Relaxed surfaces of MnNd2N3 (Immm)

Miller indices refer to the conventional cell with roughly a = 3.5 Å, b = 3.8 Å, c = 12.7 Å. A slab's termination, or an adsorbate's site, needn't be the most stable one. Unless it was free, the lattice is the bulk crystal's, which may come from another functional.

A (001) slab (4 Mn, 12 N and 8 Nd atoms), relaxed in r2SCAN:
24
Lattice="5.212 0 0 0.4604 5.1917 0 0 0 25.9347" pbc="T T F"
N 0 0 7.784
N 2.836 2.596 7.784
Nd 2.606 0 7.898
Nd 0.23 2.596 7.898
Mn 0 0 9.768
N 1.418 1.298 9.762
Mn 2.836 2.596 9.768
N 4.254 3.894 9.762
Nd 2.606 0 11.692
Nd 0.23 2.596 11.692
N 0 0 11.81
N 2.836 2.596 11.81
N 2.606 0 14.124
N 0.23 2.596 14.124
Nd 0 0 14.242
Nd 2.836 2.596 14.242
Mn 2.606 0 16.167
N 4.024 1.298 16.173
Mn 0.23 2.596 16.167
N 1.648 3.894 16.173
Nd 0 0 18.037
Nd 2.836 2.596 18.037
N 2.606 0 18.151
N 0.23 2.596 18.151

A (110) slab (8 Mn, 24 N and 16 Nd atoms), relaxed in r2SCAN:
48
Lattice="5.212 0 0 0 12.7412 0 0 0 25.9034" pbc="T T F"
N 4.279 6.371 8.201
N 0.131 1.692 8.882
N 0.131 11.05 8.882
Mn 2.672 6.371 9.046
Nd 2.53 1.983 9.13
Nd 5.194 4.495 9.067
Nd 5.194 8.246 9.067
Nd 2.53 10.758 9.13
Mn 4.968 0 9.25
N 2.619 4.267 9.156
N 2.619 8.474 9.156
N 3.733 0 10.417
N 1.191 6.371 10.363
N 2.344 2.021 11.559
N 4.981 4.328 11.639
Nd 2.369 4.503 11.629
Mn 4.99 6.371 11.615
Nd 2.369 8.238 11.629
N 4.981 8.413 11.639
N 2.344 10.72 11.559
Mn 2.291 0 11.654
Nd 4.977 1.888 11.731
Nd 4.977 10.853 11.731
N 3.581 6.371 12.932
N 0.941 0 12.972
Nd 4.757 4.483 14.173
Mn 2.231 6.371 14.25
Nd 4.757 8.258 14.173
Mn 4.745 0 14.29
Nd 2.153 1.868 14.275
N 4.753 2.043 14.265
N 2.178 4.349 14.345
N 2.178 8.392 14.345
N 4.753 10.699 14.265
Nd 2.153 10.873 14.275
N 3.331 0 15.541
N 0.789 6.371 15.487
N 1.903 2.103 16.748
Mn 4.766 6.371 16.655
N 1.903 10.638 16.748
Nd 4.54 1.875 16.837
Nd 1.992 4.388 16.774
Nd 1.992 8.354 16.774
Nd 4.54 10.866 16.837
Mn 1.85 0 16.858
N 4.392 4.679 17.022
N 4.392 8.062 17.022
N 0.243 0 17.703

A (101) slab (8 Mn, 24 N and 16 Nd atoms, net moment 0.7 μB), relaxed in r2SCAN with the first 16 atoms held:
48
Lattice="6.883 0 0 2.1476 7.3836 0 0 0 29.0877" pbc="T T F"
N 1.146 3.671 12.229
N 2.22 7.363 12.229
Nd 3.404 3.014 12.878
Nd 4.478 6.706 12.878
Nd 6.939 1.986 13.895
Nd 8.012 5.678 13.895
N 2.313 1.329 14.544
N 3.387 5.021 14.544
Mn 4.184 0.785 15.082
N 4.721 2.631 15.082
Mn 5.258 4.477 15.082
N 5.795 6.323 15.082
N 6.056 0.241 15.62
N 7.13 3.932 15.62
Nd 2.504 3.276 16.27
Nd 3.578 6.968 16.27
N 6.602 2.093 7.886
Mn 6.535 0.383 8.258
Mn 7.534 3.517 8.261
N 2.221 3.362 8.855
N 3.194 7.03 8.871
N 5.337 0.256 9.511
Nd 4.521 2.723 9.493
N 6.587 4.335 9.462
Nd 5.38 6.43 9.601
Nd 1.938 5.433 10.477
Nd 0.966 1.722 10.596
N 4.239 4.781 11.121
N 3.157 1.079 11.17
Mn 5.093 0.513 11.606
Mn 6.169 4.226 11.616
N 5.608 2.377 11.709
N 6.652 6.075 11.826
Nd 5.977 2.271 17.195
Nd 7.101 5.936 17.211
N 1.383 1.609 17.999
N 2.445 5.278 17.977
Mn 3.275 1.067 18.496
N 3.857 2.883 18.468
Mn 4.224 4.758 18.541
N 4.864 6.597 18.521
N 5.088 0.477 19.206
N 6.218 4.256 19.246
Nd 0.539 0.02 19.638
Nd 1.57 3.361 19.657
Nd 6.054 6.214 20.433
Nd 5.178 2.515 20.618
N 7.255 1.887 20.989

A (011) slab (6 Mn, 18 N and 12 Nd atoms), relaxed in r2SCAN:
36
Lattice="6.883 0 0 -1.799 6.804 0 0 0 27.7309" pbc="T T F"
N 4.659 1.891 7.742
Mn 5.239 3.051 8.67
N -0.053 3.628 9.065
Nd 3.427 0.867 9.588
Nd 2.138 4.223 9.772
N 4.319 3.003 10.177
N 3.488 6.426 10.199
Nd -0.317 1.752 10.885
Nd -1.267 5.127 10.855
N 1.989 2.331 11.369
N 1.053 5.732 11.369
Mn 3.812 2.828 12.046
Mn 2.935 6.246 12.029
N 5.707 3.332 12.563
N 4.816 6.74 12.634
Nd 2.035 0.525 13.31
Nd 1.135 3.956 13.342
N 3.295 2.693 13.863
N 2.396 6.095 13.863
Nd 5.456 1.43 14.383
Nd 4.555 4.861 14.416
N -0.024 5.449 15.091
N 0.883 2.054 15.162
Mn 2.778 2.557 15.68
Mn 1.856 5.943 15.697
N 4.602 3.055 16.356
N 3.739 6.458 16.356
Nd 0.024 3.634 16.84
Nd 0.975 0.258 16.87
N 2.271 2.383 17.548
N 1.304 5.764 17.526
Nd 4.452 1.162 17.954
Nd 3.163 4.519 18.138
N -0.239 1.758 18.661
Mn 1.352 2.335 19.055
N 1.932 3.494 19.984
